Relaxed crystal structures

BiSBr (Pnma), relaxed in r2SCAN+D3:
{"group": "Pnma", "cell": {"a": 8.246, "b": 4.06, "c": 9.848}, "sites": [["Bi", "4c", 0.135, 0.25, 0.1322], ["S", "4c", 0.3344, 0.25, 0.4492], ["Br", "4c", 0.0111, 0.25, 0.6749]]}

LiSrBi (Pnma), relaxed in r2SCAN+D3:
{"group": "Pnma", "cell": {"a": 8.124, "b": 4.88, "c": 8.562}, "sites": [["Sr", "4c", 0.0035, 0.25, 0.7078], ["Li", "4c", 0.1589, 0.25, 0.0755], ["Bi", "4c", 0.2763, 0.25, 0.4063]]}

Sr (Fm-3m), no spin, relaxed in r2SCAN+D3:
{"group": "Fm-3m", "cell": {"a": 6.054}, "sites": [["Sr", "4a", 0, 0, 0]]}

LiSrSb (Pnma), relaxed in r2SCAN+D3:
{"group": "Pnma", "cell": {"a": 7.994, "b": 4.8, "c": 8.4}, "sites": [["Sr", "4c", 0.003, 0.25, 0.7084], ["Li", "4c", 0.1583, 0.25, 0.0757], ["Sb", "4c", 0.2765, 0.25, 0.4068]]}

BaSbCl (Pnma), relaxed in r2SCAN+D3:
{"group": "Pnma", "cell": {"a": 19.443, "b": 4.372, "c": 4.473}, "sites": [["Ba", "4c", 0.1439, 0.25, 0.7273], ["Sb", "4c", 0.0017, 0.25, 0.2148], ["Cl", "4c", 0.3088, 0.25, 0.7292]]}

LaSeCl (Pnma), relaxed in r2SCAN+D3:
{"group": "Pnma", "cell": {"a": 7.603, "b": 4.347, "c": 9.098}, "sites": [["La", "4c", 0.2412, 0.25, 0.131], ["Cl", "4c", 0.1346, 0.25, 0.4399], ["Se", "4c", 0.041, 0.25, 0.8282]]}

YSeCl (Pnma), relaxed in r2SCAN+D3:
{"group": "Pnma", "cell": {"a": 7.353, "b": 4.098, "c": 8.754}, "sites": [["Y", "4c", 0.2451, 0.25, 0.1356], ["Cl", "4c", 0.139, 0.25, 0.4415], ["Se", "4c", 0.0388, 0.25, 0.8317]]}

ZrSeS (Pnma), relaxed in r2SCAN+D3:
{"group": "Pnma", "cell": {"a": 6.444, "b": 3.737, "c": 12.33}, "sites": [["Zr", "4c", 0.2544, 0.25, -0.0003], ["S", "4c", 0.5861, 0.25, 0.114], ["Se", "4c", 0.9185, 0.25, 0.8704]]}

ZrBrCl (Pnma), relaxed in r2SCAN+D3:
{"group": "Pnma", "cell": {"a": 13.577, "b": 3.463, "c": 5.981}, "sites": [["Zr", "4c", 0.2501, 0.25, 0.0669], ["Cl", "4c", 0.3733, 0.25, 0.4001], ["Br", "4c", 0.1125, 0.25, 0.4005]]}

ZrCl2 (Pnma), relaxed in r2SCAN+D3:
{"group": "Pnma", "cell": {"a": 6.175, "b": 3.319, "c": 13.124}, "sites": [["Zr", "4c", 0.2992, 0.25, -0.0036], ["Cl", "4c", 0.5788, 0.25, 0.1456], ["Cl", "4c", 0.9258, 0.25, 0.8885]]}

HfCl2 (Pnma), relaxed in r2SCAN+D3:
{"group": "Pnma", "cell": {"a": 6.096, "b": 3.255, "c": 13.225}, "sites": [["Hf", "4c", 0.3014, 0.25, -0.004], ["Cl", "4c", 0.579, 0.25, 0.1464], ["Cl", "4c", 0.9278, 0.25, 0.8901]]}
